Relaxed structures: Al0.9375Ga0.0625As0.5P0.5/Zn0.0625Mg0.9375S on Ge(110)

Each layer is strained to the substrate's lattice, and an alloy is one quasirandom cell.

Bulk Al0.9375Ga0.0625As0.5P0.5, strained in its (110) plane (15 Al, 8 As, 1 Ga and 8 P atoms), relaxed in r2SCAN+rVV10:
32
Lattice="7.9903 0 0 0 11.3 0 0 0 7.7967" pbc="T T T"
Al 3.999 0.037 1.025
As 2.011 4.272 0.989
P 5.978 4.27 0.991
Al 7.94 5.64 1.021
Al 4.044 5.683 0.976
As 2.013 9.874 0.989
As 5.978 9.872 0.988
Al 7.987 11.291 0.978
P 4.011 1.447 2.94
As 7.976 1.448 2.939
Al 5.945 2.862 2.927
P 4.01 7.047 2.938
P 7.975 7.046 2.939
Al 1.999 8.373 2.927
Al 2.047 2.819 2.971
Al 5.99 8.417 2.969
Al 7.987 5.597 4.828
Al 4.046 11.291 4.825
P 2.012 4.273 4.856
P 5.979 4.271 4.858
Al 4 5.64 4.87
As 2.011 9.877 4.86
P 5.977 9.871 4.857
Al 7.938 11.245 4.869
As 4.005 1.443 6.808
As 7.98 1.444 6.806
Al 1.999 2.868 6.773
Ga 5.99 2.906 6.82
P 4.011 7.046 6.807
As 7.976 7.05 6.809
Al 2.048 8.417 6.82
Al 5.944 8.462 6.774

A superlattice of the two layers (30 Al, 16 As, 2 Ga, 30 Mg, 16 P, 32 S and 2 Zn atoms), relaxed in r2SCAN:
128
Lattice="7.9903 0 0 0 11.3 0 0 0 31.4709" pbc="T T T"
Al 0 0.072 0.994
As 2.004 4.378 1
P 5.986 4.396 1.028
As 2.01 10.001 0.971
As 5.982 10.001 0.995
Al 3.997 0.111 1.054
Al 4.035 5.732 1.055
Al 7.95 5.721 1.06
P 4.011 1.599 2.916
As 7.977 1.599 2.909
P 4.008 7.205 2.93
P 7.978 7.204 2.916
Al 1.999 8.541 2.925
Al 2.044 2.977 2.99
Al 5.95 3.021 2.953
Al 5.992 8.58 2.978
Al 4.046 0.142 4.811
Al -0.001 5.752 4.818
Al 7.939 0.095 4.853
P 2.013 4.424 4.878
P 5.98 4.424 4.879
Al 3.999 5.796 4.871
As 2.013 10.027 4.87
P 5.977 10.019 4.875
As 4.006 1.593 6.798
As 7.981 1.592 6.8
Al 2 3.021 6.791
Ga 5.992 3.057 6.832
P 4.012 7.2 6.81
As 7.979 7.203 6.801
Al 2.049 8.573 6.833
Al 5.946 8.616 6.792
Al 7.989 0.146 8.778
Al 4 0.189 8.812
As 2.012 4.423 8.806
P 5.979 4.424 8.796
Al 4.044 5.835 8.772
Al 7.943 5.793 8.811
As 2.014 10.024 8.807
As 5.98 10.025 8.807
P 4.012 1.603 10.722
As 7.977 1.607 10.743
Al 5.945 3.023 10.73
P 4.013 7.19 10.734
P 7.975 7.193 10.729
Al 2.001 8.518 10.746
Al 2.049 2.978 10.794
Al 5.991 8.566 10.789
Al 4.04 0.149 12.602
Al 0.001 5.766 12.632
Al 7.945 0.089 12.663
P 2.01 4.425 12.7
P 5.982 4.428 12.673
Al 3.996 5.817 12.688
As 2.013 10.029 12.681
P 5.976 10.027 12.682
Ga 5.991 2.91 14.511
As 0.008 1.514 14.646
As 3.99 1.539 14.6
Al 2.004 2.944 14.56
P 4.004 7.226 14.604
As 7.98 7.185 14.609
Al 2.024 8.535 14.614
Al 5.965 8.57 14.565
Mg 4.01 5.617 16.531
S 6.047 9.819 16.538
Zn 7.982 11.28 16.526
S 2.01 4.142 16.551
S 5.98 4.141 16.564
Mg 7.976 5.563 16.585
S 1.937 9.818 16.562
Mg 3.995 11.213 16.58
S 7.987 1.221 18.549
Mg 1.989 2.642 18.525
Mg 5.997 2.65 18.523
Mg 1.982 8.334 18.545
Mg 6.007 8.332 18.528
S 3.994 1.262 18.603
S 0 6.919 18.612
S 3.993 6.944 18.583
S 1.993 4.065 20.525
S 5.994 4.064 20.534
S 1.997 9.739 20.539
S 5.991 9.735 20.527
Mg 3.995 5.491 20.554
Mg 7.988 5.48 20.575
Mg 3.995 11.139 20.575
Mg 7.988 11.134 20.563
Mg 1.989 2.649 22.527
Mg 5.999 2.651 22.537
S 3.995 6.927 22.546
Mg 1.984 8.332 22.532
Mg 6.004 8.333 22.525
S 7.989 1.215 22.589
S 3.995 1.259 22.555
S 7.989 6.907 22.555
S 1.998 4.085 24.503
S 5.991 4.083 24.518
Mg 3.995 5.496 24.527
Mg 7.989 5.489 24.541
S 1.943 9.786 24.506
S 6.045 9.784 24.502
Mg 3.995 11.146 24.541
Zn 7.988 11.14 24.511
S 0 1.204 26.445
S 3.994 1.247 26.542
Mg 1.989 2.637 26.464
Mg 6.001 2.637 26.485
S 0 6.909 26.532
S 3.995 6.931 26.513
Mg 1.984 8.335 26.475
Mg 6.006 8.334 26.473
S 1.994 4.073 28.44
S 5.996 4.069 28.469
Mg 3.997 5.475 28.491
Mg 7.988 5.473 28.512
S 1.999 9.737 28.463
S 5.992 9.738 28.46
Mg 3.997 11.137 28.54
Mg 7.989 11.132 28.48
S 4.008 1.316 30.529
S 7.979 1.302 30.479
Mg 1.995 2.748 30.494
S 4.007 6.915 30.508
S 7.979 6.918 30.522
Mg 2.001 8.364 30.481
Mg 5.99 8.384 30.484
Mg 5.997 2.796 30.56
